Relaxed structures: P63/mmc LiO(0001) on C2/c V2Se9(110)

8 cells of LiO(0001) on 1 of V2Se9(110), with [4-510] along [001]; the film is strained by +3.9% and −3.7% in the plane and +0.3% along its normal. The learned potential PET-MAD placed the film on the substrate, for up to three pairs of terminations. DFT then relaxed up to 6 Å on each side of the interface, with the rest of the substrate held and the rest of the film rigid, and the same atoms of each slab alone.

The interface (80 Li, 80 O, 54 Se and 12 V atoms), relaxed in r2SCAN+rVV10:
226
Lattice="8.1498 0 0 -0.5548 8.178 0 0 0 57.6" pbc="T T F"
Se 5.01 5.797 7.081
Se 3.109 3.157 7.923
Se 7.029 5.812 8.187
V 5.429 4.095 8.744
Se 5.545 1.676 9.076
Se 1.713 4.207 9.497
Se 1.178 0.809 9.633
Se 2.638 7.87 9.661
Se 7.366 3.017 9.889
V 3.165 2.186 10.265
Se 4.413 4.621 10.7
Se 0.354 6.111 11.758
Se 6.149 7.09 11.767
V 2.14 0.204 11.876
Se 4.249 1.508 12.415
Se 2.251 2.63 12.569
Se 7.84 0.729 12.72
Se 2.791 6.322 12.726
Se 6.31 4.296 13.89
V 7.312 6.608 13.994
Se 1.61 7.539 14.359
Se 0.136 4.526 15.041
Se 5.24 7.455 15.138
Se 3.765 4.442 15.821
V 6.214 5.373 16.186
Se 7.215 7.684 16.289
Se 6.24 3.074 17.459
Se 2.585 5.659 17.453
Se 3.695 1.149 17.66
Se 1.72 2.322 17.68
V 3.792 3.599 18.31
Se 7.421 4.897 18.366
Se 5.003 5.891 18.421
Se 0.928 7.548 19.805
Se 7.214 0.364 19.86
V 2.694 1.662 19.916
Se 4.765 2.939 20.546
Se 2.79 4.113 20.566
Se 0.245 2.188 20.767
Se 3.346 7.78 20.773
Se 6.865 5.755 21.937
V -0.283 8.066 22.041
Se 2.72 0.819 22.405
Se 0.69 5.984 23.088
Se 6.35 0.736 23.185
Se 4.32 5.9 23.868
V 6.768 6.832 24.233
Se 0.175 0.965 24.336
Se 6.782 4.53 25.536
Se 3.157 7.189 25.457
Se 4.137 2.705 25.723
Se 2.17 3.898 25.859
V 4.327 5.128 26.341
Se -0.195 6.369 26.417
Se 5.573 7.388 26.434
Se 1.832 0.925 27.393
V 3.25 3.103 28.038
Se 3.237 5.652 28.505
Se 5.248 4.535 28.616
Se 4.883 1.044 28.722
Se 7.153 2.43 29.174
V 1.082 1.226 29.486
Se 1.104 3.688 29.626
Se 7.127 7.477 29.84
Se 3.393 2.018 30.28
Se 1.151 7.452 30.712
Li 5.371 1.31 32.424
Li 0.995 5.38 32.448
Li 7.003 7.445 32.441
Li 3.201 3.367 32.519
O 1.463 3.685 33.216
O 7.437 5.733 33.235
O 5.266 7.785 33.203
O 3.645 1.649 33.261
O 0.561 0.497 33.42
O 6.524 2.538 33.365
O 4.349 4.589 33.392
O 2.168 6.627 33.413
Li 1.779 1.839 33.807
Li 7.746 3.876 33.781
Li 5.576 5.935 33.767
Li 3.404 7.971 33.806
Li 7.015 0.886 34.124
Li 4.851 2.93 34.143
Li 0.488 7.018 34.141
Li 2.664 4.98 34.152
O 1.398 3.612 34.735
O 5.186 7.702 34.721
O 3.57 1.56 34.777
O 7.363 5.649 34.75
O 0.543 0.511 34.916
O 6.537 2.555 34.865
O 4.355 4.596 34.889
O 2.182 6.638 34.912
Li 2.309 0.208 35.92
Li 5.236 1.163 35.921
Li 0.132 2.251 35.912
Li 3.064 3.204 35.928
Li 6.116 4.308 35.9
Li 0.883 5.255 35.922
Li 3.935 6.339 35.914
Li 6.857 7.301 35.916
O 6.941 0.81 37.079
O 1.788 1.842 37.074
O 4.766 2.853 37.079
O 7.762 3.885 37.072
O 2.59 4.897 37.079
O 5.586 5.931 37.072
O 0.413 6.942 37.08
O 3.41 7.974 37.074
Li 0.546 0.499 37.83
Li 3.533 1.522 37.83
Li 6.52 2.544 37.83
Li 1.357 3.566 37.83
Li 4.344 4.588 37.83
Li 7.331 5.611 37.83
Li 2.168 6.633 37.83
Li 5.154 7.655 37.83
O 6.951 0.815 38.6
O 1.788 1.837 38.6
O 4.775 2.86 38.6
O 7.762 3.882 38.6
O 2.599 4.904 38.6
O 5.585 5.926 38.6
O 0.423 6.949 38.6
O 3.409 7.971 38.6
Li 2.271 0.164 39.724
Li 5.257 1.187 39.724
Li 0.094 2.209 39.724
Li 3.081 3.231 39.724
Li 6.068 4.253 39.724
Li 0.905 5.276 39.724
Li 3.892 6.298 39.724
Li 6.879 7.32 39.724
O 0.581 0.535 40.853
O 3.568 1.558 40.853
O 6.554 2.58 40.853
O 1.391 3.602 40.853
O 4.378 4.624 40.853
O 7.365 5.646 40.853
O 2.202 6.669 40.853
O 5.189 7.691 40.853
Li 6.984 0.854 41.623
Li 1.821 1.876 41.623
Li 4.808 2.898 41.623
Li 7.795 3.92 41.623
Li 2.632 4.942 41.623
Li 5.619 5.965 41.623
Li 0.456 6.987 41.623
Li 3.442 8.009 41.623
O 0.58 0.538 42.393
O 3.567 1.56 42.393
O 6.554 2.582 42.393
O 1.391 3.605 42.393
O 4.378 4.627 42.393
O 7.365 5.649 42.393
O 2.202 6.671 42.393
O 5.188 7.694 42.393
Li 2.273 0.166 43.522
Li 5.26 1.188 43.522
Li 0.097 2.211 43.522
Li 3.083 3.233 43.522
Li 6.07 4.255 43.522
Li 0.907 5.277 43.522
Li 3.894 6.3 43.522
Li 6.881 7.322 43.522
O 6.95 0.818 44.645
O 1.787 1.84 44.645
O 4.774 2.863 44.645
O 7.761 3.885 44.645
O 2.598 4.907 44.645
O 5.584 5.929 44.645
O 0.421 6.952 44.645
O 3.408 7.974 44.645
Li 0.546 0.499 45.415
Li 3.533 1.522 45.415
Li 6.52 2.544 45.415
Li 1.357 3.566 45.415
Li 4.344 4.588 45.415
Li 7.331 5.611 45.415
Li 2.168 6.633 45.415
Li 5.154 7.655 45.415
O 6.951 0.815 46.185
O 1.788 1.837 46.185
O 4.775 2.86 46.185
O 7.762 3.882 46.185
O 2.599 4.904 46.185
O 5.585 5.926 46.185
O 0.423 6.949 46.185
O 3.409 7.971 46.185
Li 2.264 0.159 47.299
Li 5.28 1.214 47.301
Li 0.088 2.203 47.299
Li 3.104 3.258 47.301
Li 6.062 4.247 47.299
Li 0.928 5.303 47.301
Li 3.885 6.292 47.299
Li 6.902 7.347 47.301
O 3.564 1.552 48.33
O 1.388 3.597 48.33
O 7.361 5.641 48.33
O 5.185 7.686 48.33
O 0.607 0.569 48.483
O 6.58 2.614 48.483
O 4.404 4.658 48.483
O 2.228 6.702 48.483
Li 1.897 1.952 49.06
Li 7.871 3.997 49.06
Li 5.695 6.041 49.06
Li 3.519 8.085 49.06
Li 6.923 0.795 49.38
Li 4.747 2.84 49.38
Li 2.571 4.885 49.38
Li 0.395 6.929 49.38
O 3.533 1.51 49.856
O 1.357 3.555 49.856
O 7.33 5.599 49.856
O 5.154 7.644 49.856
O 0.645 0.607 50.007
O 6.619 2.651 50.007
O 4.442 4.696 50.007
O 2.266 6.74 50.007
Li 2.373 0.268 50.579
Li 0.197 2.313 50.579
Li 6.17 4.357 50.579
Li 3.994 6.402 50.579

The strained slab of P63/mmc LiO(0001) alone (80 Li and 80 O atoms), relaxed in r2SCAN+rVV10:
160
Lattice="8.1498 0 0 -0.5548 8.178 0 0 0 32" pbc="T T F"
Li 5.321 1.265 7.019
Li 3.145 3.309 7.019
Li 0.969 5.354 7.019
Li 6.943 7.398 7.019
O 3.583 1.593 7.573
O 1.406 3.637 7.572
O 7.38 5.682 7.573
O 5.204 7.726 7.573
O 4.306 4.552 7.75
O 0.508 0.463 7.75
O 6.482 2.508 7.75
O 2.129 6.597 7.75
Li 1.722 1.789 8.22
Li 7.696 3.833 8.219
Li 5.519 5.878 8.219
Li 3.344 7.923 8.22
Li 7.038 0.921 8.562
Li 4.861 2.965 8.562
Li 2.686 5.01 8.562
Li 0.509 7.054 8.562
O 3.572 1.583 9.097
O 1.396 3.628 9.096
O 7.37 5.672 9.097
O 5.194 7.717 9.096
O 0.561 0.527 9.274
O 6.535 2.571 9.274
O 4.359 4.616 9.273
O 2.183 6.66 9.274
Li 2.279 0.187 10.314
Li 5.226 1.169 10.317
Li 0.101 2.23 10.315
Li 3.05 3.213 10.317
Li 6.077 4.277 10.313
Li 0.874 5.257 10.317
Li 3.9 6.321 10.313
Li 6.848 7.302 10.316
O 6.913 0.793 11.444
O 1.76 1.825 11.441
O 4.737 2.837 11.444
O 7.734 3.87 11.441
O 2.561 4.881 11.444
O 5.558 5.914 11.441
O 0.385 6.926 11.444
O 3.382 7.959 11.441
Li 0.515 0.481 12.2
Li 3.502 1.503 12.2
Li 6.489 2.526 12.2
Li 1.326 3.548 12.2
Li 4.313 4.57 12.2
Li 7.3 5.592 12.2
Li 2.137 6.615 12.2
Li 5.124 7.637 12.2
O 6.92 0.797 12.97
O 1.757 1.819 12.97
O 4.744 2.841 12.97
O 7.731 3.864 12.97
O 2.568 4.886 12.97
O 5.554 5.908 12.97
O 0.392 6.93 12.97
O 3.378 7.953 12.97
Li 2.24 0.146 14.095
Li 5.226 1.168 14.095
Li 0.063 2.19 14.095
Li 3.05 3.213 14.095
Li 6.037 4.235 14.095
Li 0.874 5.257 14.095
Li 3.861 6.279 14.095
Li 6.848 7.302 14.095
O 0.55 0.517 15.224
O 3.537 1.539 15.224
O 6.524 2.562 15.224
O 1.361 3.584 15.224
O 4.347 4.606 15.224
O 7.334 5.628 15.224
O 2.171 6.651 15.224
O 5.158 7.673 15.224
Li 6.953 0.835 15.994
Li 1.79 1.857 15.994
Li 4.777 2.88 15.994
Li 7.764 3.902 15.994
Li 2.601 4.924 15.994
Li 5.588 5.946 15.994
Li 0.425 6.969 15.994
Li 3.411 7.991 15.994
O 0.549 0.52 16.763
O 3.536 1.542 16.763
O 6.523 2.564 16.763
O 1.36 3.586 16.763
O 4.347 4.609 16.763
O 7.334 5.631 16.763
O 2.171 6.653 16.763
O 5.157 7.675 16.763
Li 2.242 0.148 17.892
Li 5.229 1.17 17.892
Li 0.066 2.192 17.892
Li 3.053 3.215 17.892
Li 6.04 4.237 17.892
Li 0.876 5.259 17.892
Li 3.863 6.281 17.892
Li 6.85 7.304 17.892
O 6.919 0.8 19.016
O 1.756 1.822 19.016
O 4.743 2.844 19.016
O 7.73 3.867 19.016
O 2.567 4.889 19.016
O 5.553 5.911 19.016
O 0.39 6.933 19.016
O 3.377 7.956 19.016
Li 0.515 0.481 19.786
Li 3.502 1.503 19.786
Li 6.489 2.526 19.786
Li 1.326 3.548 19.786
Li 4.313 4.57 19.786
Li 7.3 5.592 19.786
Li 2.137 6.615 19.786
Li 5.124 7.637 19.786
O 6.92 0.797 20.556
O 1.757 1.819 20.556
O 4.744 2.841 20.556
O 7.731 3.864 20.556
O 2.568 4.886 20.556
O 5.554 5.908 20.556
O 0.392 6.93 20.556
O 3.378 7.953 20.556
Li 2.233 0.14 21.67
Li 5.249 1.195 21.671
Li 0.057 2.185 21.67
Li 3.073 3.24 21.671
Li 6.031 4.229 21.67
Li 0.897 5.284 21.671
Li 3.854 6.274 21.67
Li 6.871 7.329 21.671
O 3.533 1.534 22.7
O 1.357 3.578 22.7
O 7.33 5.623 22.7
O 5.154 7.668 22.7
O 0.576 0.551 22.854
O 6.549 2.595 22.854
O 4.373 4.64 22.854
O 2.197 6.684 22.854
Li 1.867 1.934 23.43
Li 7.84 3.978 23.43
Li 5.664 6.023 23.43
Li 3.488 8.067 23.43
Li 6.892 0.777 23.75
Li 4.716 2.822 23.75
Li 2.54 4.866 23.75
Li 0.364 6.911 23.75
O 3.502 1.492 24.227
O 1.326 3.536 24.227
O 7.299 5.581 24.227
O 5.123 7.625 24.227
O 0.614 0.589 24.378
O 6.588 2.633 24.378
O 4.412 4.678 24.378
O 2.235 6.722 24.378
Li 2.342 0.25 24.949
Li 0.166 2.294 24.949
Li 6.139 4.339 24.949
Li 3.963 6.383 24.949
